Relaxed structures: R-3m NaRhO2(0001) on P-3m1 Tm2O2S(0001)

4 cells of NaRhO2(0001) on 3 of Tm2O2S(0001), with [11-20] along [1-100]; the film is strained by +3.2% and +3.2% in the plane and −3.0% along its normal. The learned potential PET-MAD placed the film on the substrate, for up to three pairs of terminations. DFT then relaxed up to 6 Å on each side of the interface, with the rest of the substrate held and the rest of the film rigid, and the same atoms of each slab alone.

The interface (16 Na, 50 O, 16 Rh, 9 S and 18 Tm atoms), relaxed in r2SCAN+rVV10:
109
Lattice="0 6.418 0 -5.5582 -3.209 0 0 0 53.76" pbc="T T F"
O -1.853 -1.069 7.061
O -3.706 2.14 7.061
O -0.001 2.14 7.061
Tm -3.707 -2.139 7.682
Tm -1.854 1.07 7.682
Tm -0.002 4.279 7.682
S -3.707 0.001 9.582
S -0.001 0.001 9.582
S -1.854 3.21 9.582
Tm -1.855 -1.07 11.471
Tm -3.708 2.139 11.471
Tm -0.002 2.139 11.471
O -3.705 -2.139 12.091
O -1.853 1.07 12.091
O 0 4.279 12.091
O -1.853 -1.07 13.764
O -3.705 2.139 13.764
O 0 2.139 13.764
Tm -3.705 -2.139 14.329
Tm -1.853 1.07 14.329
Tm 0 4.279 14.329
S -3.705 0 16.164
S 0 0 16.164
S -1.853 3.209 16.164
Tm -1.853 -1.07 18
Tm -3.705 2.139 18
Tm 0 2.139 18
O -3.705 -2.139 18.564
O -1.853 1.07 18.564
O 0 4.279 18.564
O -1.852 -1.069 20.244
O -3.702 2.14 20.251
O -0.003 2.14 20.251
Tm -3.707 -2.136 20.793
Tm -5.556 1.072 20.793
Tm -1.853 1.066 20.794
S -3.694 -0.014 22.661
S -1.851 3.246 22.67
S -0.01 6.404 22.662
Tm -3.68 2.143 24.436
Tm -0.023 2.142 24.434
Tm -1.85 -1.064 24.596
O -1.854 1.072 25.039
O -3.761 -2.139 25.137
O -5.496 1.067 25.138
Na -4.511 -2.375 27.459
Na -4.667 0.83 27.46
O -3.654 -0.76 28.691
O -0.855 0.833 28.714
O -3.658 2.429 28.686
O -0.882 4.047 28.733
Rh -2.71 0.835 29.649
Rh -5.515 -0.77 29.681
Rh -5.516 2.441 29.681
Rh -2.712 4.045 29.659
O -4.57 -2.373 30.642
O -1.807 -0.767 30.64
O -4.567 0.835 30.644
O -1.806 2.439 30.638
Na -3.652 -0.767 32.129
Na -0.87 0.837 32.135
Na -3.652 2.441 32.128
Na -0.869 4.046 32.134
O -5.503 -0.767 33.627
O -2.724 0.837 33.627
O -5.503 2.442 33.627
O -2.724 4.046 33.627
Rh -4.577 -2.372 34.597
Rh -1.798 -0.767 34.597
Rh -4.577 0.838 34.597
Rh -1.798 2.442 34.597
O -3.651 -0.767 35.567
O -0.872 0.838 35.567
O -3.651 2.442 35.567
O -0.872 4.047 35.567
Na -5.503 -0.767 37.046
Na -2.724 0.838 37.046
Na -5.503 2.442 37.046
Na -2.724 4.047 37.046
O -4.577 -2.372 38.526
O -1.798 -0.767 38.526
O -4.577 0.837 38.526
O -1.798 2.442 38.526
Rh -3.651 -0.767 39.495
Rh -0.872 0.838 39.495
Rh -3.651 2.442 39.495
Rh -0.872 4.046 39.495
O -5.504 -0.767 40.466
O -2.725 0.838 40.466
O -5.504 2.442 40.466
O -2.725 4.047 40.466
Na -4.575 -2.373 41.93
Na -1.795 -0.767 41.93
Na -4.575 0.836 41.93
Na -1.795 2.442 41.93
O -3.671 -0.766 43.396
O -0.857 0.838 43.403
O -3.671 2.443 43.396
O -0.857 4.047 43.403
Rh -5.52 -0.766 44.401
Rh -2.713 0.839 44.35
Rh -5.52 2.443 44.401
Rh -2.713 4.048 44.35
O -1.813 -0.767 45.323
O -1.813 2.442 45.323
O -4.562 -2.372 45.38
O -4.562 0.837 45.38
Na -3.62 -0.768 46.604
Na -3.62 2.441 46.604

The strained slab of R-3m NaRhO2(0001) alone (16 Na, 32 O and 16 Rh atoms), relaxed in r2SCAN+rVV10:
64
Lattice="0 6.418 0 -5.5582 -3.209 0 0 0 33.6" pbc="T T F"
Na -4.586 -2.367 7.241
Na -4.586 0.842 7.241
O -3.655 -0.763 8.444
O -3.655 2.446 8.444
O -0.858 0.842 8.482
O -0.858 4.051 8.481
Rh -5.51 -0.763 9.445
Rh -2.704 0.841 9.413
Rh -5.51 2.446 9.445
Rh -2.704 4.051 9.413
O -4.56 -2.368 10.405
O -1.803 -0.763 10.397
O -4.56 0.842 10.405
O -1.803 2.446 10.397
Na -3.646 -0.763 11.886
Na -0.863 0.842 11.891
Na -3.645 2.446 11.886
Na -0.864 4.051 11.891
O -5.497 -0.763 13.38
O -2.718 0.842 13.38
O -5.497 2.446 13.38
O -2.718 4.051 13.38
Rh -4.571 -2.367 14.349
Rh -1.792 -0.762 14.349
Rh -4.571 0.842 14.349
Rh -1.792 2.447 14.349
O -3.645 -0.762 15.319
O -0.866 0.842 15.319
O -3.645 2.447 15.319
O -0.866 4.051 15.319
Na -5.497 -0.762 16.799
Na -2.718 0.842 16.799
Na -5.497 2.447 16.799
Na -2.718 4.051 16.799
O -4.571 -2.367 18.278
O -1.792 -0.763 18.278
O -4.571 0.842 18.278
O -1.792 2.446 18.278
Rh -3.645 -0.762 19.248
Rh -0.866 0.842 19.248
Rh -3.645 2.447 19.248
Rh -0.866 4.051 19.248
O -5.497 -0.762 20.218
O -2.718 0.842 20.218
O -5.497 2.447 20.218
O -2.718 4.051 20.218
Na -4.569 -2.368 21.683
Na -1.789 -0.762 21.683
Na -4.569 0.841 21.683
Na -1.789 2.447 21.683
O -3.664 -0.762 23.148
O -3.664 2.447 23.148
O -0.85 0.843 23.155
O -0.85 4.051 23.155
Rh -2.707 0.843 24.103
Rh -2.707 4.052 24.103
Rh -5.514 -0.761 24.153
Rh -5.514 2.448 24.153
O -4.556 -2.367 25.133
O -1.807 -0.763 25.076
O -4.556 0.842 25.133
O -1.807 2.446 25.076
Na -3.614 -0.764 26.357
Na -3.614 2.445 26.357
